Relaxed structures: Pnma Ca3SiO(110) on R-3m KHoS2(0001)

1 cell of Ca3SiO(110) on 6 of KHoS2(0001), with [001] along [1-100]; the film is strained by +4.5% and +4.1% in the plane and −1.7% along its normal. The learned potential PET-MAD placed the film on the substrate, for up to three pairs of terminations. DFT then relaxed up to 6 Å on each side of the interface, with the rest of the substrate held and the rest of the film rigid, and the same atoms of each slab alone.

The interface (54 Ca, 18 Ho, 18 K, 18 O, 36 S and 18 Si atoms), relaxed in r2SCAN+rVV10:
162
Lattice="-5.9993 -3.4637 0 5.9993 -10.3911 0 0 0 60.48" pbc="T T F"
K 1.975 -10.406 7.55
K -0.024 -6.943 7.55
K -2.024 -3.479 7.55
S 0.002 -11.543 9.435
S -1.997 -8.079 9.435
S 1.994 -8.084 9.4
S -3.997 -4.615 9.435
S -0.006 -4.621 9.4
S -2.006 -1.157 9.4
Ho -0.021 -9.248 10.931
Ho 4.013 -9.231 10.889
Ho -2.02 -5.784 10.931
Ho 2.013 -5.767 10.889
Ho -4.02 -2.32 10.931
Ho 0.013 -2.304 10.889
S 2.014 -10.381 12.409
S 0.014 -6.918 12.409
S 3.984 -6.935 12.411
S -1.986 -3.454 12.409
S 1.985 -3.471 12.411
S -0.015 -0.007 12.411
K 0 -11.546 14.545
K -2 -8.082 14.545
K 2 -8.082 14.545
K -4 -4.618 14.545
K 0 -4.618 14.545
K -2 -1.155 14.545
S 0 -9.237 16.706
S 4 -9.237 16.706
S -2 -5.773 16.706
S 2 -5.773 16.706
S -4 -2.309 16.706
S 0 -2.309 16.706
Ho 2 -10.391 18.181
Ho 0 -6.927 18.181
Ho 4 -6.927 18.181
Ho -2 -3.464 18.181
Ho 2 -3.464 18.181
Ho 0 0 18.181
S 0 -11.546 19.656
S -2 -8.082 19.656
S 2 -8.082 19.656
S -4 -4.618 19.656
S 0 -4.618 19.656
S -2 -1.155 19.656
K 0 -9.237 21.817
K 4 -9.237 21.817
K -2 -5.773 21.817
K 2 -5.773 21.817
K -4 -2.309 21.817
K 0 -2.309 21.817
S 2.024 -10.37 24.022
S 3.993 -6.953 24
S -0.023 -6.935 24.033
S -1.972 -3.443 24.026
S 1.97 -3.444 24.004
S -0.011 -0.006 23.991
Ho 0.04 -11.563 25.43
Ho -2.062 -8.113 25.442
Ho -3.999 -4.564 25.443
Ho 4 -11.541 25.47
Ho 1.992 -8.06 25.469
Ho 0.014 -4.627 25.467
S -2.067 -5.764 26.936
S 2.023 -12.672 27.034
S -0.042 -9.306 26.957
S 4.077 -9.235 27.021
S 1.98 -5.778 26.977
S 0.043 -2.21 27.062
K 1.909 -8.404 29.106
K -1.789 -7.949 29.095
K -0.312 -4.484 29.08
Ca -0.543 -11.223 29.217
Ca 4.664 -11.103 29.217
Ca -3.838 -5.241 29.248
Si 2.013 -12.674 29.471
O 4.169 -9.201 30.576
O -2.123 -5.742 30.712
Ca 2.698 -10.679 31.835
Ca 0.024 -13.043 31.93
Si -0.066 -9.226 31.948
Ca -2.602 -3.802 31.869
Si 0.105 -2.264 31.88
Ca 3.368 -7.397 32.025
Ca -0.117 -6.052 31.95
Ca -3.201 -7.239 32.087
O 2.061 -12.639 33.184
O 1.981 -5.771 33.274
Si 4.026 -9.187 34.542
Ca 1.139 -7.628 34.484
Ca -4.661 -4.156 34.547
Ca -1.957 -1.94 34.539
Ca 0.787 -11.088 34.551
Si -1.943 -5.759 34.605
Ca 0.75 -4.181 34.59
Ca -2.059 -9.035 34.686
O 0.035 -9.207 35.89
O 0.034 -2.279 35.89
Ca 2.146 -9.313 37.081
Si 2.019 -12.656 37.199
Ca -0.708 -7.325 37.217
Ca -3.944 -6.003 37.189
Si 2.039 -5.763 37.239
Ca -1.176 -3.865 37.25
Ca -0.703 -0.406 37.223
Ca -0.992 -10.797 37.354
O 4.033 -9.208 38.553
O -1.966 -5.745 38.554
Ca 3.069 -11.082 39.748
Si 0.05 -9.223 39.904
Ca -2.747 -7.623 39.852
Ca 2.773 -7.619 39.875
Ca 0.012 -5.49 39.914
Ca -3.22 -4.164 39.882
Si 0.03 -2.261 39.863
Ca -0.078 -12.572 40.022
O 2.036 -12.673 41.215
O 2.035 -5.745 41.215
Ca -1.852 -2.387 42.406
Ca 1.293 -10.791 42.542
Ca -1.943 -9.469 42.514
Si -1.979 -5.731 42.524
Ca 1.298 -3.872 42.548
Si 4.04 -9.229 42.564
Ca 0.825 -7.331 42.575
Ca -4.991 -3.872 42.679
O 0.035 -9.211 43.879
O 0.035 -2.283 43.878
Ca -0.929 -4.157 45.073
Ca -0.746 -11.089 45.177
Ca 4.774 -11.085 45.2
Ca 2.013 -8.956 45.239
Ca -1.219 -7.63 45.207
Si 2.031 -5.727 45.188
Si -3.948 -2.298 45.229
Ca -4.076 -5.646 45.347
O 4.036 -9.211 46.54
O -1.962 -5.748 46.541
Ca 0.149 -5.854 47.731
Ca 2.645 -10.777 47.832
Si -0.031 -9.174 47.768
Ca -2.697 -3.856 47.841
Si 0.066 -2.317 47.842
Ca 0.031 -13.084 47.852
Ca 3.337 -7.33 47.93
Ca -2.923 -7.364 48.026
O -3.999 -2.319 49.093
O 2.075 -5.698 49.291
Ca 1.024 -7.675 50.32
Si -1.77 -5.789 50.403
Ca 0.732 -3.982 50.391
Ca -2.022 -1.785 50.389
Ca 0.606 -11.282 50.517
Si 3.855 -9.123 50.506
Ca -4.463 -4.283 50.592
Ca -1.885 -9.087 50.807
O 0.175 -9.312 51.599
O -0.184 -2.259 51.76
Ca -1.544 -3.889 52.805
Si -3.907 -2.272 52.847
Ca 1.826 -9.751 52.923
Ca -0.538 -0.332 52.965

The strained slab of Pnma Ca3SiO(110) alone (54 Ca, 18 O and 18 Si atoms), relaxed in r2SCAN+rVV10:
90
Lattice="-5.9993 -3.4637 0 5.9993 -10.3911 0 0 0 38.4" pbc="T T F"
Ca 4.639 -11.158 7.439
Si 1.975 -12.692 7.525
Ca -3.751 -5.207 7.486
Ca -0.391 -11.079 7.566
O 4.256 -9.229 8.638
O -2.113 -5.647 8.817
Ca -0.049 -5.855 9.622
Ca 2.556 -10.677 9.792
Ca -2.546 -3.697 9.902
Si 0.217 -2.348 9.882
Ca 0.09 -13.141 10.002
Si -0.172 -9.177 9.972
Ca 3.329 -7.52 10.029
Ca -2.949 -7.268 10.105
O 1.993 -5.792 11.122
O 2.065 -12.625 11.305
Ca 0.976 -7.571 12.391
Ca 0.741 -4.154 12.498
Ca 0.779 -11.089 12.582
Si 3.998 -9.166 12.553
Si -1.908 -5.766 12.626
Ca -4.581 -4.159 12.589
Ca -1.965 -1.883 12.568
Ca -2.109 -9.112 12.698
O 0.03 -9.198 13.879
O 0.029 -2.271 13.879
Ca 2.141 -9.304 15.069
Si 2.013 -12.647 15.188
Ca 5.291 -10.789 15.211
Ca -0.714 -7.316 15.205
Ca -3.949 -5.994 15.177
Si 2.034 -5.755 15.228
Ca -1.182 -3.857 15.238
Ca -0.998 -10.789 15.343
O 4.028 -9.2 16.542
O -1.971 -5.736 16.542
Ca 3.064 -11.074 17.736
Ca -2.753 -7.615 17.841
Si 0.045 -9.214 17.892
Ca 2.768 -7.611 17.863
Ca 0.007 -5.482 17.902
Ca -3.225 -4.156 17.871
Si 0.024 -2.253 17.852
Ca -0.083 -12.563 18.01
O 2.031 -12.664 19.204
O 2.03 -5.737 19.204
Ca -1.857 -2.379 20.395
Ca 1.287 -10.783 20.53
Ca -1.948 -9.46 20.502
Si -1.985 -5.722 20.513
Ca 1.292 -3.863 20.537
Si 4.035 -9.221 20.553
Ca 0.819 -7.323 20.563
Ca -4.996 -3.864 20.668
O 0.03 -9.202 21.867
O 0.029 -2.275 21.867
Ca -0.934 -4.149 23.061
Ca -0.751 -11.081 23.166
Ca 4.769 -11.077 23.189
Ca 2.008 -8.948 23.227
Ca -1.224 -7.622 23.196
Si 2.025 -5.719 23.177
Si -3.953 -2.289 23.218
Ca -4.082 -5.638 23.335
O 4.031 -9.203 24.529
O -1.967 -5.739 24.529
Ca 0.144 -5.845 25.72
Ca 0.025 -13.075 25.84
Ca 2.64 -10.769 25.82
Si -0.037 -9.165 25.756
Ca -2.703 -3.847 25.829
Si 0.061 -2.308 25.83
Ca 3.332 -7.321 25.918
Ca -2.928 -7.355 26.015
O -4.004 -2.311 27.081
O 2.069 -5.689 27.279
Ca 1.018 -7.667 28.308
Si -1.775 -5.78 28.391
Ca 0.727 -3.973 28.379
Ca -2.027 -1.776 28.378
Ca 0.601 -11.273 28.505
Si 3.85 -9.115 28.494
Ca -4.469 -4.274 28.581
Ca -1.891 -9.079 28.796
O 0.169 -9.304 29.588
O -0.189 -2.251 29.748
Ca -1.549 -3.881 30.794
Si -3.912 -2.264 30.836
Ca 1.82 -9.743 30.912
Ca -0.543 -0.324 30.954

The interface (54 Ca, 18 Ho, 18 K, 18 O, 36 S and 18 Si atoms), relaxed in r2SCAN+rVV10:
162
Lattice="-5.9993 -3.4637 0 5.9993 -10.3911 0 0 0 60.48" pbc="T T F"
K 1.975 -10.406 7.539
K -0.024 -6.943 7.539
K -2.024 -3.479 7.539
S 0.002 -11.543 9.424
S -1.997 -8.079 9.424
S 1.994 -8.084 9.389
S -3.997 -4.615 9.424
S -0.006 -4.621 9.389
S -2.006 -1.157 9.389
Ho -0.021 -9.248 10.919
Ho 4.013 -9.231 10.877
Ho -2.02 -5.784 10.919
Ho 2.013 -5.767 10.877
Ho -4.02 -2.32 10.919
Ho 0.013 -2.304 10.877
S 2.014 -10.381 12.398
S 0.014 -6.918 12.398
S 3.984 -6.935 12.4
S -1.986 -3.454 12.398
S 1.985 -3.471 12.4
S -0.015 -0.007 12.4
K 0 -11.546 14.534
K -2 -8.082 14.534
K 2 -8.082 14.534
K -4 -4.618 14.534
K 0 -4.618 14.534
K -2 -1.155 14.534
S 0 -9.237 16.694
S 4 -9.237 16.694
S -2 -5.773 16.694
S 2 -5.773 16.694
S -4 -2.309 16.694
S 0 -2.309 16.694
Ho 2 -10.391 18.17
Ho 0 -6.927 18.17
Ho 4 -6.927 18.17
Ho -2 -3.464 18.17
Ho 2 -3.464 18.17
Ho 0 0 18.17
S 0 -11.546 19.645
S -2 -8.082 19.645
S 2 -8.082 19.645
S -4 -4.618 19.645
S 0 -4.618 19.645
S -2 -1.155 19.645
K 0 -9.237 21.805
K 4 -9.237 21.805
K -2 -5.773 21.805
K 2 -5.773 21.805
K -4 -2.309 21.805
K 0 -2.309 21.805
S 2.021 -10.37 24.011
S 5.985 -10.395 23.979
S 3.99 -6.952 23.989
S -0.025 -6.934 24.022
S -1.974 -3.441 24.014
S 1.967 -3.443 23.992
Ho 0.037 -11.562 25.419
Ho -2.065 -8.111 25.43
Ho -4.001 -4.563 25.427
Ho 3.997 -11.54 25.459
Ho 1.989 -8.057 25.459
Ho 0.012 -4.625 25.457
S -0.048 -9.304 26.945
S -2.07 -5.76 26.923
S 2.022 -12.674 27.022
S 4.072 -9.233 27.008
S 1.978 -5.777 26.965
S 0.039 -2.208 27.051
K 1.898 -8.425 29.103
K -1.795 -7.938 29.086
K -0.313 -4.486 29.079
Ca -0.57 -11.209 29.199
Ca 4.649 -11.098 29.208
Ca -3.847 -5.213 29.217
Si 1.993 -12.652 29.46
O 4.151 -9.187 30.565
O -2.152 -5.738 30.696
Ca 0.012 -13.003 31.895
Ca 2.72 -10.684 31.854
Si -0.071 -9.232 31.95
Ca -2.618 -3.8 31.861
Si 0.062 -2.233 31.86
Ca 3.341 -7.388 32.015
Ca -3.273 -7.216 32.045
Ca -0.153 -6.091 31.965
O 2.025 -12.638 33.181
O 1.968 -5.757 33.261
Ca 0.754 -11.069 34.535
Ca 1.214 -7.616 34.543
Ca -4.778 -4.144 34.475
Si 4.003 -9.208 34.554
Ca -2.04 -8.932 34.61
Si -1.978 -5.72 34.57
Ca 0.724 -4.176 34.579
Ca -2.031 -2.013 34.599
O 0.007 -9.199 35.88
O 0.008 -2.272 35.881
Ca -3.88 -5.841 37.071
Si 2.012 -12.683 37.23
Ca -1.204 -10.785 37.24
Ca 5.264 -10.781 37.207
Ca 2.028 -9.459 37.179
Ca -0.731 -7.326 37.213
Si 1.991 -5.721 37.189
Ca -1.02 -3.862 37.345
O 4.006 -9.201 38.544
O -1.994 -5.737 38.544
Ca -2.957 -7.611 39.738
Ca 3.225 -11.079 39.843
Ca -0.015 -12.41 39.904
Si 0.002 -9.181 39.853
Ca 2.752 -7.62 39.872
Ca -3.253 -4.148 39.865
Si 0.023 -2.288 39.894
Ca -0.105 -5.637 40.012
O 2.008 -12.665 41.205
O 2.009 -5.738 41.206
Ca -1.879 -9.307 42.396
Ca 1.27 -10.792 42.538
Si 3.992 -9.187 42.514
Ca 1.266 -3.856 42.532
Ca -1.97 -2.534 42.504
Si -1.986 -5.758 42.555
Ca -5.202 -3.86 42.565
Ca 0.981 -7.328 42.67
O 0.007 -9.203 43.869
O 0.008 -2.276 43.869
Ca -0.956 -11.077 45.063
Si 2.004 -12.647 45.178
Ca 4.753 -11.086 45.197
Ca -1.252 -7.614 45.19
Si 2.024 -5.754 45.219
Ca -4.013 -5.485 45.229
Ca -0.773 -4.154 45.168
Ca 1.896 -9.103 45.337
O 4.01 -9.204 46.531
O -1.99 -5.74 46.53
Ca 0.122 -12.773 47.721
Si -0.034 -9.214 47.794
Ca 0.065 -5.963 47.797
Ca -2.707 -3.818 47.827
Si 0.046 -2.236 47.809
Ca 2.799 -10.708 47.923
Ca -3.101 -7.318 47.944
Ca 3.297 -7.273 47.909
O 2.015 -12.647 49.082
O 2.028 -5.685 49.27
Ca 1.085 -7.668 50.358
Si -1.831 -5.772 50.362
Ca 0.691 -3.955 50.382
Ca -2.053 -1.769 50.426
Ca 0.578 -11.245 50.535
Si 3.841 -9.104 50.536
Ca -4.54 -4.227 50.503
Ca -1.868 -8.989 50.745
O 0.167 -9.272 51.614
O -0.22 -2.265 51.757
Si 2.058 -12.662 52.849
Ca -1.601 -3.907 52.786
Ca 1.812 -9.746 52.945
Ca -0.532 -0.348 52.981

The strained slab of Pnma Ca3SiO(110) alone (54 Ca, 18 O and 18 Si atoms), relaxed in r2SCAN+rVV10:
90
Lattice="-5.9993 -3.4637 0 5.9993 -10.3911 0 0 0 38.4" pbc="T T F"
Ca 4.592 -11.103 7.42
Si 1.951 -12.646 7.516
Ca -3.787 -5.158 7.462
Ca -0.403 -11.02 7.568
O 4.229 -9.181 8.63
O -2.159 -5.627 8.801
Ca -0.116 -5.899 9.671
Ca 2.556 -10.664 9.826
Ca -2.565 -3.671 9.883
Si 0.172 -2.304 9.868
Ca 0.063 -13.099 9.971
Si -0.182 -9.155 9.99
Ca 3.301 -7.495 10.025
Ca -3.05 -7.231 10.064
O 1.969 -5.765 11.117
O 2.018 -12.613 11.303
Ca 1.056 -7.564 12.457
Ca -4.69 -4.149 12.516
Ca 0.702 -4.146 12.498
Ca 0.731 -11.073 12.576
Si 3.95 -9.177 12.568
Ca -2.098 -8.986 12.629
Si -1.945 -5.726 12.591
Ca -2.042 -1.943 12.628
O -0.007 -9.186 13.874
O -0.006 -2.259 13.874
Ca -3.894 -5.828 15.065
Si 1.998 -12.67 15.223
Ca -1.217 -10.772 15.234
Ca 5.25 -10.768 15.201
Ca 2.015 -9.446 15.173
Ca -0.744 -7.313 15.207
Si 1.978 -5.708 15.183
Ca -1.033 -3.849 15.338
O 3.993 -9.188 16.538
O -2.007 -5.724 16.537
Ca -2.971 -7.598 17.732
Ca 3.211 -11.066 17.836
Si -0.011 -9.168 17.847
Ca -0.028 -12.397 17.898
Ca 2.739 -7.607 17.866
Ca -3.267 -4.135 17.859
Si 0.009 -2.275 17.888
Ca -0.119 -5.624 18.006
O 1.994 -12.652 19.199
O 1.995 -5.725 19.2
Ca -1.893 -9.294 20.39
Ca 1.257 -10.779 20.532
Si 3.979 -9.174 20.508
Si -2 -5.745 20.548
Ca 1.252 -3.843 20.526
Ca -1.983 -2.521 20.498
Ca -5.215 -3.847 20.559
Ca 0.968 -7.315 20.663
O -0.006 -9.19 21.862
O -0.005 -2.263 21.863
Ca -0.97 -11.064 23.057
Si 1.99 -12.634 23.172
Ca 4.74 -11.073 23.191
Ca -1.266 -7.601 23.184
Si 2.01 -5.741 23.213
Ca -4.027 -5.472 23.223
Ca -0.787 -4.141 23.161
Ca 1.882 -9.09 23.331
O 3.996 -9.191 24.524
O -2.004 -5.727 24.524
Ca 0.109 -12.76 25.715
Si -0.047 -9.201 25.788
Ca 0.051 -5.95 25.791
Ca -2.72 -3.805 25.821
Si 0.033 -2.223 25.803
Ca 2.786 -10.695 25.917
Ca -3.114 -7.305 25.937
Ca 3.284 -7.26 25.903
O 2.002 -12.634 27.076
O 2.015 -5.672 27.264
Ca 1.072 -7.655 28.352
Si -1.844 -5.76 28.356
Ca 0.677 -3.942 28.376
Ca -2.066 -1.756 28.42
Ca 0.565 -11.232 28.529
Si 3.828 -9.091 28.53
Ca -4.554 -4.214 28.497
Ca -1.881 -8.976 28.738
O 0.154 -9.259 29.608
O -0.233 -2.252 29.751
Si 2.045 -12.649 30.843
Ca -1.614 -3.894 30.78
Ca 1.798 -9.733 30.938
Ca -0.545 -0.335 30.975

The interface (54 Ca, 18 Ho, 18 K, 18 O, 36 S and 18 Si atoms), relaxed in r2SCAN+rVV10:
162
Lattice="-5.9993 -3.4637 0 5.9993 -10.3911 0 0 0 61.44" pbc="T T F"
K 1.975 -10.406 6.916
K -0.024 -6.943 6.916
K -2.024 -3.479 6.916
S 0.002 -11.543 8.801
S -1.997 -8.079 8.801
S 1.994 -8.084 8.766
S -3.997 -4.615 8.801
S -0.006 -4.621 8.766
S -2.006 -1.157 8.766
Ho -0.021 -9.248 10.296
Ho 4.013 -9.231 10.254
Ho -2.02 -5.784 10.296
Ho 2.013 -5.767 10.254
Ho -4.02 -2.32 10.296
Ho 0.013 -2.304 10.254
S 2.014 -10.381 11.775
S 0.014 -6.918 11.775
S 3.984 -6.935 11.777
S -1.986 -3.454 11.775
S 1.985 -3.471 11.777
S -0.015 -0.007 11.777
K 0 -11.546 13.911
K -2 -8.082 13.911
K 2 -8.082 13.911
K -4 -4.618 13.911
K 0 -4.618 13.911
K -2 -1.155 13.911
S 0 -9.237 16.071
S 4 -9.237 16.071
S -2 -5.773 16.071
S 2 -5.773 16.071
S -4 -2.309 16.071
S 0 -2.309 16.071
Ho 2 -10.391 17.547
Ho 0 -6.927 17.547
Ho 4 -6.927 17.547
Ho -2 -3.464 17.547
Ho 2 -3.464 17.547
Ho 0 0 17.547
S 0 -11.546 19.022
S -2 -8.082 19.022
S 2 -8.082 19.022
S -4 -4.618 19.022
S 0 -4.618 19.022
S -2 -1.155 19.022
K 0 -9.237 21.183
K 4 -9.237 21.183
K -2 -5.773 21.183
K 2 -5.773 21.183
K -4 -2.309 21.183
K 0 -2.309 21.183
S 0.003 -13.811 23.322
S -3.991 -6.933 23.323
S -1.993 -3.437 23.326
S 1.984 -10.377 23.364
S -0.012 -6.939 23.367
S 3.987 -6.92 23.367
Ho 4.025 -11.507 24.808
Ho -2.048 -8.1 24.837
Ho -4.009 -4.586 24.784
Ho 0.021 -4.6 24.8
Ho -0.013 -11.546 24.855
Ho 2.002 -8.062 24.857
S -2.047 -5.754 26.211
S 0.061 -2.261 26.212
S 2.022 -12.677 26.345
S -0.022 -9.241 26.314
S 4.01 -9.224 26.296
S 1.948 -5.768 26.412
K -1.761 -3.457 28.033
K 2.036 -10.289 28.177
K -0.386 -7.001 28.17
Ca -3.865 -6.101 30.747
Ca 1.425 -6.142 30.988
Si -1.222 -4.716 30.996
Ca -3.482 -2.808 31.187
O -4.811 -4.504 32.09
O 0.969 -7.869 32.245
Ca -0.183 -3.031 33.121
Ca 0.195 -9.793 33.156
Si -3.225 -8.119 33.339
Ca -0.541 -6.575 33.349
Ca 5.744 -10.088 33.368
Si 2.873 -11.465 33.516
Ca 2.749 -7.836 33.558
Ca -3.22 -4.709 33.694
O -1.084 -11.554 34.581
O -1.136 -4.64 34.807
Ca 0.916 -11.727 35.944
Ca 0.988 -4.728 35.852
Ca -1.824 -9.66 35.991
Ca -1.859 -2.751 36.044
Ca 3.732 -9.682 36.072
Si 0.839 -8.104 36.06
Si -5.169 -4.625 36.074
Ca -2.073 -6.216 36.275
O 2.893 -11.553 37.361
O -3.107 -8.09 37.361
Ca 1.928 -6.508 38.552
Si -1.112 -11.533 38.67
Ca 1.639 -9.978 38.694
Si -1.092 -4.64 38.71
Ca -3.892 -3.042 38.659
Ca 1.634 -3.042 38.687
Ca -1.128 -0.907 38.72
Ca -1.216 -7.996 38.825
O 0.894 -8.089 40.024
O -5.105 -4.627 40.024
Ca 3 -8.192 41.218
Si 2.879 -11.54 41.334
Ca 0.148 -6.204 41.346
Ca -3.087 -4.889 41.323
Ca 0.153 -13.141 41.353
Si -3.101 -8.111 41.375
Ca -0.315 -2.748 41.384
Ca -0.136 -9.675 41.492
O -1.106 -11.556 42.686
O -1.105 -4.628 42.686
Ca 3.929 -9.974 43.877
Si 0.909 -8.106 44.035
Ca -1.891 -6.508 43.985
Ca 3.635 -6.508 44.012
Si -5.11 -4.608 43.995
Ca 0.873 -4.373 44.045
Ca -2.359 -3.053 44.019
Ca 0.785 -11.462 44.15
O 2.896 -11.556 45.349
O -3.104 -8.092 45.349
Ca -0.998 -1.267 46.543
Ca -1.086 -8.355 46.648
Si -1.1 -11.577 46.7
Ca 2.15 -9.67 46.671
Ca -3.845 -6.216 46.678
Ca 1.686 -6.215 46.709
Si -1.119 -4.615 46.659
Ca -4.135 -2.75 46.817
O 0.896 -8.094 48.011
O -5.104 -4.631 48.011
Ca -0.069 -3.049 49.202
Si 2.944 -11.54 49.304
Ca 0.094 -9.958 49.336
Si -3.083 -8.088 49.268
Ca -0.409 -6.537 49.297
Ca 5.612 -9.987 49.381
Ca 2.868 -7.876 49.426
Ca -3.194 -4.508 49.511
O -1.088 -4.64 50.574
O -1.115 -11.545 50.796
Ca 1.007 -4.794 51.628
Ca 1.055 -11.842 51.845
Si 0.891 -8.127 51.827
Si -5.017 -4.56 52.008
Ca -1.64 -2.726 52.022
Ca -1.932 -9.579 52.067
Ca 3.627 -9.844 52.206
Ca -2.075 -6.255 52.244
O 2.885 -11.757 53.108
O 2.568 -4.766 53.273
Ca 1.199 -6.474 54.281
Si -1.035 -4.625 54.435
Ca 1.463 -3.096 54.408
Ca -3.437 -2.985 54.502

The strained slab of Pnma Ca3SiO(110) alone (54 Ca, 18 O and 18 Si atoms), relaxed in r2SCAN+rVV10:
90
Lattice="-5.9993 -3.4637 0 5.9993 -10.3911 0 0 0 38.4" pbc="T T F"
Ca 1.203 -6.272 7.373
Ca -3.717 -6.166 7.443
Si -1.186 -4.631 7.42
Ca -3.416 -2.788 7.608
O -4.776 -4.481 8.607
O 0.901 -7.874 8.786
Ca -0.153 -3.007 9.63
Ca 0.169 -9.784 9.709
Ca 5.746 -10.066 9.86
Si -3.233 -8.136 9.853
Ca -0.565 -6.536 9.888
Si 2.868 -11.49 10.021
Ca 2.717 -7.782 10.05
Ca -3.225 -4.544 10.24
O -1.095 -11.537 11.077
O -1.133 -4.603 11.313
Ca 0.985 -4.721 12.367
Ca 0.91 -11.723 12.461
Ca -1.832 -9.648 12.512
Ca 3.712 -9.662 12.559
Si 0.83 -8.079 12.571
Si -5.166 -4.601 12.589
Ca -1.832 -2.715 12.579
Ca -2.101 -6.188 12.78
O 2.886 -11.524 13.871
O -3.114 -8.062 13.871
Ca 1.922 -6.479 15.062
Si -1.118 -11.504 15.18
Ca 1.632 -9.949 15.204
Si -1.099 -4.612 15.22
Ca -3.899 -3.014 15.17
Ca 1.628 -3.013 15.197
Ca -1.135 -0.878 15.23
Ca -1.223 -7.967 15.335
O 0.888 -8.061 16.534
O -5.111 -4.598 16.534
Ca 2.993 -8.163 17.728
Si 2.873 -11.512 17.844
Ca -3.094 -4.86 17.833
Ca 0.146 -13.113 17.863
Si -3.107 -8.082 17.885
Ca 0.142 -6.176 17.856
Ca -0.321 -2.72 17.894
Ca -0.143 -9.646 18.002
O -1.113 -11.528 19.196
O -1.112 -4.599 19.196
Ca 3.923 -9.945 20.387
Si 0.902 -8.077 20.545
Ca -1.898 -6.48 20.495
Ca 3.629 -6.479 20.523
Si -5.117 -4.579 20.505
Ca -2.366 -3.024 20.529
Ca 0.867 -4.344 20.556
Ca 0.779 -11.433 20.66
O 2.889 -11.527 21.859
O -3.11 -8.064 21.859
Ca -1.005 -1.238 23.053
Si -1.106 -11.549 23.21
Ca 2.143 -9.642 23.181
Ca -1.093 -8.326 23.158
Ca -3.852 -6.188 23.188
Ca 1.68 -6.186 23.22
Si -1.125 -4.587 23.169
Ca -4.141 -2.721 23.327
O 0.889 -8.065 24.521
O -5.111 -4.602 24.521
Ca -0.075 -3.02 25.712
Si 2.938 -11.511 25.815
Ca 0.087 -9.929 25.846
Si -3.09 -8.059 25.778
Ca -0.416 -6.508 25.808
Ca 5.606 -9.959 25.891
Ca 2.861 -7.847 25.937
Ca -3.2 -4.479 26.021
O -1.094 -4.611 27.085
O -1.122 -11.517 27.306
Ca 1.001 -4.765 28.138
Si 0.884 -8.099 28.337
Ca 1.049 -11.813 28.355
Si -5.024 -4.532 28.518
Ca -1.647 -2.697 28.532
Ca -1.938 -9.55 28.577
Ca 3.621 -9.815 28.716
Ca -2.082 -6.226 28.754
O 2.878 -11.728 29.618
O 2.562 -4.737 29.783
Ca 1.193 -6.446 30.791
Si -1.041 -4.596 30.945
Ca 1.456 -3.067 30.918
Ca -3.444 -2.956 31.012
